Relaxed structures: Pm-3m YbIn(100) on Cmcm ZrSi2(010)

1 cell of YbIn(100) on 1 of ZrSi2(010), with [001] along [001]; the film is strained by −1.6% and −2.1% in the plane and +2.9% along its normal. The learned potential PET-MAD placed the film on the substrate, for up to three pairs of terminations. DFT then relaxed up to 6 Å on each side of the interface, with the rest of the substrate held and the rest of the film rigid, and the same atoms of each slab alone.

The interface (4 In, 8 Si, 4 Yb and 4 Zr atoms), relaxed in r2SCAN+rVV10:
20
Lattice="3.6636 0 0 0 3.682 0 0 0 43.2" pbc="T T F"
Si 2.749 0.001 7.365
Si 0.911 1.836 7.363
Zr 2.746 1.838 9.538
Si 0.915 3.68 10.28
Si 2.748 0 11.838
Zr 0.916 1.841 12.633
Si 0.916 0 14.769
Si 2.748 1.841 14.771
Zr 2.748 0 16.91
Si 0.916 1.841 17.756
Si 2.747 1.841 19.264
Zr 0.916 0.001 19.978
In 2.748 1.843 21.988
Yb 0.915 0.002 23.923
In 2.747 1.843 25.925
Yb 0.915 0.002 27.911
In 2.747 1.843 29.835
Yb 0.915 3.682 31.845
In 2.748 1.843 33.918
Yb 0.918 0 35.835

The strained slab of Pm-3m YbIn(100) alone (4 In and 4 Yb atoms), relaxed in r2SCAN+rVV10:
8
Lattice="3.6636 0 0 0 3.682 0 0 0 28" pbc="T T F"
In 2.746 1.842 7.242
Yb 0.914 0.001 9.037
In 2.746 1.842 11.006
Yb 0.914 0.002 13.028
In 2.746 1.843 14.952
Yb 0.914 3.682 16.962
In 2.748 1.843 19.035
Yb 0.917 0 20.953

The interface (4 In, 8 Si, 4 Yb and 4 Zr atoms), relaxed in r2SCAN+rVV10:
20
Lattice="3.6636 0 0 0 3.682 0 0 0 43.2" pbc="T T F"
Zr 2.744 3.681 7.151
Si 0.914 1.838 7.489
Si 2.747 1.84 9.176
Zr 0.915 3.68 10.083
Si 2.748 0 12.197
Si 0.916 1.841 12.195
Zr 2.748 1.841 14.333
Si 0.916 0 15.128
Si 2.747 0 16.669
Zr 0.915 1.841 17.454
Si 0.915 0.001 19.667
Si 2.747 1.841 19.688
Yb 2.746 0.001 22.052
In 0.914 1.842 24.037
Yb 2.746 0.002 26.021
In 0.914 1.843 28.022
Yb 2.746 0.002 29.947
In 0.916 1.843 31.99
Yb 2.75 0.002 33.947
In 0.916 1.842 35.906

The strained slab of Pm-3m YbIn(100) alone (4 In and 4 Yb atoms), relaxed in r2SCAN+rVV10:
8
Lattice="3.6636 0 0 0 3.682 0 0 0 28" pbc="T T F"
Yb 2.751 0.005 7.054
In 0.918 1.848 8.971
Yb 2.749 0.005 11.045
In 0.916 1.848 13.062
Yb 2.748 0.007 14.986
In 0.918 1.848 17.03
Yb 2.752 0.007 18.987
In 0.918 1.847 20.946

The interface (4 In, 8 Si, 4 Yb and 4 Zr atoms), relaxed in r2SCAN+rVV10:
20
Lattice="3.6636 0 0 0 3.682 0 0 0 43.2" pbc="T T F"
Si 2.745 1.839 7.165
Zr 0.913 3.681 7.754
Si 2.746 0.001 9.871
Si 0.916 1.842 9.868
Zr 2.748 1.841 12.019
Si 0.916 0 12.814
Si 2.748 0 14.355
Zr 0.916 1.841 15.15
Si 0.915 0 17.315
Si 2.747 1.841 17.322
Zr 2.747 3.682 19.455
Si 0.915 1.84 20.238
In 0.915 3.681 22.157
Yb 2.746 1.84 23.977
In 0.915 3.681 26.026
Yb 2.747 1.84 27.999
In 0.915 3.681 29.923
Yb 2.747 1.837 31.933
In 0.916 3.68 34.006
Yb 2.749 1.837 35.923
